Relaxed structures: AuGa5Te8

The amount of Bi in AuGa5Te8 was varied, by putting it in place of one Te atom (next to 1 Au and 2 Ga) in cells of 56, 28 and 14 atoms. In each cell the atoms and the lattice relaxed.

AuGa5Te8 (P-42m), relaxed in SG4 (VASP):
{"group": "P-42m", "cell": {"a": 5.876, "c": 11.981}, "sites": [["Au", "1a", 0, 0, 0], ["Ga", "1b", 0.5, 0.5, 0.5], ["Ga", "4m", 0, 0.5, 0.2481], ["Te", "4n", 0.2247, 0.2247, 0.6115], ["Te", "4n", 0.2762, 0.2762, 0.1171]]}

AuGa5Te8 (P-42m), relaxed in SCAN (VASP):
{"group": "P-42m", "cell": {"a": 5.932, "c": 12.179}, "sites": [["Au", "1a", 0, 0, 0], ["Ga", "1b", 0.5, 0.5, 0.5], ["Ga", "4m", 0, 0.5, 0.2471], ["Te", "4n", 0.2312, 0.2312, 0.615], ["Te", "4n", 0.2677, 0.2677, 0.1187]]}

AuGa5Te8 (P-42m), relaxed in HSE06 (our DFT code):
{"group": "P-42m", "cell": {"a": 5.956, "c": 12.306}, "sites": [["Au", "1a", 0, 0, 0], ["Ga", "1b", 0.5, 0.5, 0.5], ["Ga", "4m", 0, 0.5, 0.2505], ["Te", "4n", 0.2323, 0.2323, 0.6135], ["Te", "4n", 0.2679, 0.2679, 0.1254]]}

Bi substituting for Te (next to 1 Au and 2 Ga) in AuGa5Te8 (P-42m), 3.12% Bi, relaxed in r2SCAN (our DFT code):
56
Lattice="0.0694 -11.9004 0.0035 -11.9004 0.0694 0.0035 -5.9813 5.9884 -12.3321" pbc="T T T"
Au -11.98 5.975 -12.242
Te -13.498 -4.255 -10.789
Te -7.502 -4.323 -10.795
Te -16.248 -1.503 -10.816
Te -10.308 -1.517 -10.795
Te -7.558 1.638 -10.82
Te -13.502 1.68 -10.803
Te -10.31 4.387 -10.792
Te -16.275 4.452 -10.803
Ga -14.88 0.092 -9.25
Ga -5.962 3.005 -9.254
Ga -14.852 -5.865 -9.223
Ga -8.885 -5.902 -9.235
Ga -11.887 -2.901 -9.235
Ga -5.923 -2.932 -9.238
Ga -8.917 0.062 -9.238
Ga -11.919 3.034 -9.226
Te -7.287 -7.295 -7.578
Te -13.232 -7.247 -7.572
Te -10.49 -4.505 -7.575
Te -4.556 -4.542 -7.567
Te -13.28 -1.302 -7.578
Te -7.307 -1.322 -7.577
Te -10.527 1.429 -7.567
Te -4.576 1.409 -7.579
Ga -2.918 -8.903 -6.153
Ga -2.962 -2.958 -6.156
Ga -8.896 -2.911 -6.176
Ga -8.943 3.023 -6.156
Te -10.481 -7.27 -4.766
Te -4.544 -7.304 -4.795
Te -13.255 -4.496 -4.766
Te -7.314 -4.517 -4.776
Te -10.502 -1.329 -4.776
Te -4.524 -1.349 -4.757
Te -13.289 1.441 -4.795
Te -7.334 1.461 -4.757
Ga -11.853 -8.892 -3.118
Ga -8.893 -5.889 -3.087
Ga -2.976 -5.938 -3.121
Ga -11.874 -2.908 -3.087
Ga -5.9 -2.945 -3.115
Ga -8.93 0.085 -3.115
Ga -5.843 -8.901 -3.004
Ga -2.985 0.073 -3.007
Te -1.602 -7.586 -1.566
Te -7.526 -7.473 -1.554
Te -1.557 -1.61 -1.558
Te -7.502 -1.517 -1.578
Te -10.247 -10.238 -1.539
Te -10.291 -4.306 -1.533
Te -4.323 -4.331 -1.543
Bi -4.19 -10.175 -1.269
Au -0.001 -5.986 -0.013
Au -5.927 -5.909 0.001
Au -11.894 0.058 0.001

Bi substituting for Te (next to 1 Au and 2 Ga) in AuGa5Te8 (P-42m), 3.12% Bi, relaxed in PBEsol (our DFT code):
56
Lattice="0.0804 -11.7735 0.0043 -11.7735 0.0804 0.0043 -5.9225 5.9314 -12.0987" pbc="T T T"
Au -5.926 0.001 -12.091
Au -11.778 0.098 -12.089
Au -17.683 6.003 -12.089
Au -11.877 5.903 -11.972
Te -13.39 -4.158 -10.653
Te -7.447 -4.233 -10.652
Te -16.036 -1.512 -10.68
Te -10.16 -1.52 -10.652
Te -13.394 1.716 -10.665
Te -7.519 1.664 -10.684
Te -10.165 4.311 -10.657
Te -16.064 4.387 -10.665
Ga -14.689 -5.783 -9.061
Ga -8.786 -5.83 -9.078
Ga -11.757 -2.859 -9.078
Ga -5.853 -2.891 -9.072
Ga -14.721 0.107 -9.096
Ga -8.818 0.074 -9.072
Ga -11.79 3.011 -9.065
Ga -5.9 2.979 -9.101
Te -7.164 -7.175 -7.421
Te -13.046 -7.119 -7.409
Te -10.41 -4.483 -7.412
Te -4.539 -4.522 -7.395
Te -7.188 -1.261 -7.408
Te -13.102 -1.237 -7.421
Te -10.448 1.388 -7.395
Te -4.564 1.362 -7.421
Ga -8.797 -2.871 -6.061
Ga -2.878 -8.805 -6.04
Ga -2.925 -2.918 -6.036
Ga -8.845 3.002 -6.036
Te -4.527 -7.192 -4.73
Te -10.392 -7.145 -4.699
Te -13.072 -4.466 -4.699
Te -7.198 -4.499 -4.711
Te -10.426 -1.271 -4.711
Te -4.503 -1.288 -4.684
Te -13.119 1.4 -4.73
Te -7.215 1.424 -4.684
Ga -2.939 -5.871 -3.051
Ga -11.717 -8.786 -3.046
Ga -8.793 -5.814 -3.009
Ga -11.741 -2.866 -3.009
Ga -5.837 -2.906 -3.041
Ga -8.833 0.09 -3.041
Ga -5.756 -8.8 -2.922
Ga -2.954 0.09 -2.926
Te -10.092 -10.082 -1.45
Te -1.612 -7.539 -1.485
Te -7.468 -7.419 -1.464
Te -4.236 -4.246 -1.454
Te -1.572 -1.621 -1.468
Te -7.469 -1.542 -1.491
Te -10.15 -4.223 -1.436
Bi -4.105 -10.032 -1.162

Bi substituting for Te (next to 1 Au and 2 Ga) in AuGa5Te8 (P-42m), 3.12% Bi, relaxed in SG4 (VASP):
56
Lattice="0.0823 -11.7285 0.0013 -11.7285 0.0823 0.0013 -5.9041 5.9067 -12.0376" pbc="T T T"
Au -5.912 -0.007 -12.031
Au -11.733 0.089 -12.026
Au -5.899 5.901 -12.027
Au -11.851 5.865 -11.909
Te -7.427 -4.201 -10.611
Te -13.349 -4.13 -10.623
Te -15.966 -1.515 -10.646
Te -10.106 -1.521 -10.611
Te -13.351 1.723 -10.631
Te -7.503 1.668 -10.647
Te -10.118 4.285 -10.624
Te -15.993 4.365 -10.631
Ga -14.666 0.11 -9.06
Ga -5.878 2.968 -9.062
Ga -14.633 -5.756 -9.024
Ga -8.755 -5.807 -9.04
Ga -5.827 -2.877 -9.024
Ga -11.712 -2.85 -9.04
Ga -8.783 0.079 -9.024
Ga -11.744 3 -9.025
Te -12.985 -7.08 -7.373
Te -7.127 -7.137 -7.385
Te -10.381 -4.476 -7.371
Te -13.042 -1.221 -7.385
Te -7.149 -1.243 -7.361
Te -4.557 1.349 -7.379
Te -4.53 -4.514 -7.348
Te -10.419 1.376 -7.348
Ga -14.594 -8.688 -6.011
Ga -8.729 -8.734 -6.004
Ga -8.765 -2.859 -6.034
Ga -2.911 -2.906 -6.005
Te -4.523 -7.159 -4.718
Te -10.363 -7.105 -4.687
Te -13.011 -4.457 -4.687
Te -7.163 -4.495 -4.7
Te -10.401 -1.258 -4.7
Te -4.494 -1.271 -4.668
Te -13.065 1.382 -4.718
Te -7.176 1.411 -4.668
Ga -11.674 -8.754 -3.036
Ga -2.931 -5.851 -3.037
Ga -8.76 -5.79 -2.992
Ga -11.696 -2.855 -2.992
Ga -5.814 -2.898 -3.029
Ga -8.804 0.091 -3.029
Ga -5.729 -8.771 -2.904
Ga -2.948 0.094 -2.905
Te -1.62 -7.525 -1.471
Te -7.458 -1.553 -1.482
Te -10.045 -10.034 -1.437
Te -7.447 -7.401 -1.446
Te -10.103 -4.197 -1.413
Te -4.211 -4.221 -1.438
Te -1.578 -1.623 -1.447
Bi -4.083 -9.988 -1.132

Bi substituting for Te (next to 1 Au and 2 Ga) in AuGa5Te8 (P-42m), 3.12% Bi, relaxed in HSE06 (our DFT code):
56
Lattice="0.0641 -11.8922 0.0073 -11.8922 0.0641 0.0073 -5.9706 5.9857 -12.3515" pbc="T T T"
Au -11.894 -5.916 -12.24
Te -13.487 -4.256 -10.781
Te -7.498 -4.326 -10.793
Te -16.242 -1.502 -10.81
Te -10.304 -1.52 -10.793
Te -7.544 1.628 -10.818
Te -13.49 1.672 -10.798
Te -16.262 4.444 -10.798
Te -10.298 4.383 -10.789
Ga -14.869 0.086 -9.255
Ga -5.956 3.002 -9.262
Ga -14.843 -5.864 -9.226
Ga -8.879 -5.899 -9.238
Ga -11.878 -2.901 -9.238
Ga -5.92 -2.93 -9.247
Ga -8.909 0.058 -9.247
Ga -11.907 3.027 -9.233
Te -7.281 -7.29 -7.58
Te -13.222 -7.244 -7.575
Te -10.483 -4.505 -7.578
Te -4.554 -4.537 -7.573
Te -13.268 -1.303 -7.58
Te -7.301 -1.323 -7.583
Te -10.515 1.424 -7.573
Te -4.571 1.407 -7.587
Ga -14.809 -8.831 -6.154
Ga -2.959 -2.955 -6.165
Ga -8.888 -2.91 -6.18
Ga -8.933 3.019 -6.165
Te -10.477 -7.267 -4.772
Te -4.541 -7.296 -4.805
Te -13.245 -4.498 -4.772
Te -7.308 -4.512 -4.777
Te -10.491 -1.329 -4.777
Te -4.52 -1.346 -4.767
Te -13.274 1.437 -4.805
Te -7.324 1.458 -4.767
Ga -11.845 -8.892 -3.124
Ga -8.888 -5.888 -3.093
Ga -2.978 -5.931 -3.132
Ga -11.866 -2.91 -3.093
Ga -5.89 -2.94 -3.122
Ga -8.918 0.088 -3.122
Ga -5.837 -8.891 -3.009
Ga -2.977 0.077 -3.017
Te -1.608 -7.586 -1.585
Te -7.527 -7.475 -1.57
Te -4.33 -4.34 -1.557
Te -1.561 -1.613 -1.577
Te -7.481 -1.503 -1.593
Te -10.254 -10.244 -1.55
Te -10.281 -4.303 -1.548
Bi -4.176 -10.154 -1.275
Au 0.002 -5.976 -0.029
Au -5.938 -5.917 0.006
Au -0.003 -0.024 -0.001

Bi substituting for Te (next to 1 Au and 2 Ga) in AuGa5Te8 (P-42m), 6.25% Bi, relaxed in r2SCAN (our DFT code) (doubtful: the k-mesh, or the interpolation on it, may be too coarse):
28
Lattice="5.873 5.873 -0.013 6.0102 -6.0102 0 -5.9284 0.0818 -12.3617" pbc="T T T"
Au -0.097 5.913 -12.373
Te 1.612 -1.588 -10.834
Te 4.317 1.538 -10.841
Te -1.588 1.612 -10.834
Te 1.538 4.317 -10.841
Ga 0.033 -2.967 -9.274
Ga -2.967 0.033 -9.274
Ga 2.967 -0.019 -9.24
Ga -0.019 2.967 -9.24
Te 1.424 -4.586 -7.627
Te 4.576 -1.434 -7.598
Te -1.341 -1.341 -7.619
Te 1.366 1.366 -7.565
Ga 2.994 -3.016 -6.17
Ga 2.964 2.964 -6.179
Te 4.616 -4.591 -4.781
Te 7.335 -1.453 -4.832
Te 1.419 -1.394 -4.781
Te 4.557 1.325 -4.832
Ga 8.897 -0.09 -3.159
Ga 5.92 2.886 -3.159
Ga 6.062 -3.07 -3.046
Ga 2.94 0.052 -3.046
Te 4.365 -1.645 -1.622
Te 7.514 1.504 -1.567
Te 4.278 4.278 -1.599
Bi 1.7 1.7 -1.306
Au 5.916 -0.094 -0.016

Bi substituting for Te (next to 1 Au and 2 Ga) in AuGa5Te8 (P-42m), 6.25% Bi, relaxed in PBEsol (our DFT code) (doubtful: the k-mesh, or the interpolation on it, may be too coarse):
28
Lattice="5.8032 5.8032 -0.0135 5.9532 -5.9532 0 -5.8643 0.0889 -12.1273" pbc="T T T"
Au 5.83 -0.124 -12.077
Au -0.01 -0.01 -12.128
Te 1.636 -1.607 -10.698
Te -1.607 1.636 -10.698
Te 4.224 1.559 -10.706
Te 1.559 4.224 -10.706
Ga 0.038 -2.935 -9.119
Ga -2.935 0.038 -9.119
Ga 2.933 -0.017 -9.078
Ga -0.017 2.933 -9.078
Te 1.379 -4.574 -7.468
Te -1.285 -1.285 -7.465
Te 4.568 -1.386 -7.441
Te 1.315 1.315 -7.391
Ga 2.969 -2.984 -6.058
Ga 2.933 2.933 -6.062
Te 7.222 -1.411 -4.767
Te 4.542 1.269 -4.767
Te 4.609 -4.577 -4.714
Te 1.377 -1.344 -4.714
Ga 8.802 -0.096 -3.081
Ga 5.858 2.849 -3.081
Ga 6.012 -3.044 -2.973
Ga 2.91 0.059 -2.973
Te 4.285 -1.668 -1.541
Te 7.468 1.515 -1.473
Te 4.194 4.194 -1.52
Bi 1.694 1.694 -1.21

Bi substituting for Te (next to 1 Au and 2 Ga) in AuGa5Te8 (P-42m), 6.25% Bi, relaxed in SG4 (VASP) (doubtful: the k-mesh, or the interpolation on it, may be too coarse):
28
Lattice="5.7795 5.7795 -0.0094 5.9331 -5.9331 0 -5.8467 0.0864 -12.0684" pbc="T T T"
Au -0.02 -0.02 -12.067
Au 5.783 -0.15 -12.003
Te 1.643 -1.608 -10.659
Te -1.608 1.643 -10.659
Te 4.195 1.562 -10.668
Te 1.562 4.195 -10.668
Ga 0.04 -2.925 -9.08
Ga -2.925 0.04 -9.08
Ga 2.92 -0.014 -9.03
Ga -0.014 2.92 -9.03
Te 1.365 -4.568 -7.426
Te 4.559 -1.374 -7.398
Te -1.269 -1.269 -7.427
Te 1.303 1.303 -7.338
Ga 2.957 -2.976 -6.025
Ga 2.926 2.926 -6.026
Te 7.182 -1.4 -4.751
Te 4.533 1.249 -4.751
Te 4.602 -4.573 -4.698
Te 1.36 -1.331 -4.698
Ga 8.764 -0.099 -3.06
Ga 5.834 2.831 -3.06
Ga 5.996 -3.04 -2.954
Ga 2.894 0.063 -2.954
Te 4.257 -1.676 -1.527
Te 4.157 4.157 -1.502
Te 7.448 1.515 -1.448
Bi 1.688 1.688 -1.176

Bi substituting for Te (next to 1 Au and 2 Ga) in AuGa5Te8 (P-42m), 6.25% Bi, relaxed in HSE06 (our DFT code):
28
Lattice="5.8793 5.8793 -0.0045 6.0016 -6.0016 0 -5.9362 0.0654 -12.3648" pbc="T T T"
Au 5.836 -0.165 -12.283
Te 1.607 -1.586 -10.828
Te -1.586 1.607 -10.828
Te 4.304 1.569 -10.831
Te 1.569 4.304 -10.831
Ga 0.038 -2.965 -9.269
Ga -2.965 0.038 -9.269
Ga 2.967 -0.021 -9.245
Ga -0.021 2.967 -9.245
Te 1.418 -4.584 -7.618
Te 4.581 -1.421 -7.6
Te -1.344 -1.344 -7.618
Te 1.367 1.367 -7.573
Ga 2.996 -3.006 -6.173
Ga 2.963 2.963 -6.179
Te 4.614 -4.586 -4.79
Te 7.328 -1.452 -4.828
Te 1.415 -1.388 -4.79
Te 4.55 1.327 -4.828
Ga 8.874 -0.061 -3.163
Ga 5.94 2.872 -3.163
Ga 6.036 -3.045 -3.043
Ga 2.956 0.035 -3.043
Te 4.36 -1.642 -1.616
Te 7.511 1.509 -1.572
Te 4.27 4.27 -1.629
Bi 1.669 1.669 -1.307
Au 5.912 -0.09 -0.01

Bi substituting for Te (next to 1 Au and 2 Ga) in AuGa5Te8 (P-42m), 12.5% Bi, relaxed in r2SCAN (our DFT code):
14
Lattice="0.1271 -5.9276 0.0028 5.9276 -0.1271 -0.0028 -0.0055 -0.0055 12.4316" pbc="T T T"
Au 5.804 -0.25 0.045
Te 4.43 -4.429 1.535
Te 1.626 -1.625 1.535
Ga 3.085 -5.982 3.14
Ga 0.073 -2.969 3.14
Te 1.464 -4.591 4.788
Te 4.598 -1.457 4.758
Ga 3.039 -3.016 6.236
Te 4.645 -4.644 7.577
Te 1.411 -1.409 7.577
Ga 3.021 -5.906 9.317
Ga 0.148 -3.034 9.317
Te 4.34 -1.715 10.739
Bi 1.762 -4.293 11.105

Bi substituting for Te (next to 1 Au and 2 Ga) in AuGa5Te8 (P-42m), 12.5% Bi, relaxed in PBEsol (our DFT code):
14
Lattice="0.1355 -5.8611 0.0037 5.8611 -0.1355 -0.0037 -0.0076 -0.0076 12.1992" pbc="T T T"
Au 5.725 -0.271 0.095
Te 4.346 -4.345 1.433
Te 1.651 -1.651 1.433
Ga 3.057 -5.916 3.066
Ga 0.081 -2.94 3.066
Te 1.42 -4.577 4.725
Te 4.589 -1.408 4.676
Ga 3.016 -2.981 6.118
Te 4.633 -4.637 7.409
Te 1.359 -1.363 7.409
Ga 2.99 -5.833 9.16
Ga 0.164 -3.007 9.16
Te 4.257 -1.739 10.572
Bi 1.775 -4.221 10.976

Bi substituting for Te (next to 1 Au and 2 Ga) in AuGa5Te8 (P-42m), 12.5% Bi, relaxed in SG4 (VASP):
14
Lattice="0.1361 -5.8363 -0.002 5.8363 -0.1361 0.002 0.0046 0.0046 12.1319" pbc="T T T"
Au 5.67 -0.303 0.108
Te 4.332 -4.304 1.404
Te 1.668 -1.641 1.404
Ga 3.051 -5.874 3.042
Ga 0.098 -2.922 3.042
Te 4.591 -1.381 4.649
Te 1.419 -4.553 4.713
Ga 3.02 -2.952 6.089
Te 4.632 -4.627 7.36
Te 1.346 -1.341 7.36
Ga 2.974 -5.793 9.112
Ga 0.179 -2.998 9.112
Te 4.226 -1.746 10.512
Bi 1.781 -4.192 10.948

Bi substituting for Te (next to 1 Au and 2 Ga) in AuGa5Te8 (P-42m), 12.5% Bi, relaxed in SCAN (VASP):
14
Lattice="0.1356 -5.9031 0.0121 5.9031 -0.1356 -0.0121 -0.0255 -0.0255 12.3089" pbc="T T T"
Au 5.782 -0.257 0.1
Te 4.383 -4.446 1.459
Te 1.593 -1.656 1.459
Ga 5.944 -3.12 3.08
Ga 2.919 -0.095 3.08
Te 1.445 -4.594 4.733
Te 4.58 -1.459 4.693
Ga 3.023 -3.016 6.168
Te 4.642 -4.631 7.505
Te 1.407 -1.396 7.505
Ga 3.027 -5.867 9.253
Ga 0.172 -3.012 9.253
Te 4.338 -1.701 10.665
Bi 1.735 -4.303 11.043

Bi substituting for Te (next to 1 Au and 2 Ga) in AuGa5Te8 (P-42m), 12.5% Bi, relaxed in HSE06 (our DFT code):
14
Lattice="0.1261 -5.9146 0.0083 5.9146 -0.1261 -0.0083 -0.0173 -0.0173 12.4726" pbc="T T T"
Au 5.79 -0.251 0.055
Te 4.408 -4.425 1.555
Te 1.616 -1.632 1.555
Ga 3.07 -5.975 3.161
Ga 0.066 -2.97 3.161
Te 1.451 -4.59 4.808
Te 4.584 -1.456 4.773
Ga 3.027 -3.014 6.254
Te 4.632 -4.638 7.594
Te 1.402 -1.409 7.594
Ga 3.011 -5.896 9.341
Ga 0.144 -3.03 9.341
Te 4.32 -1.721 10.759
Bi 1.757 -4.284 11.13
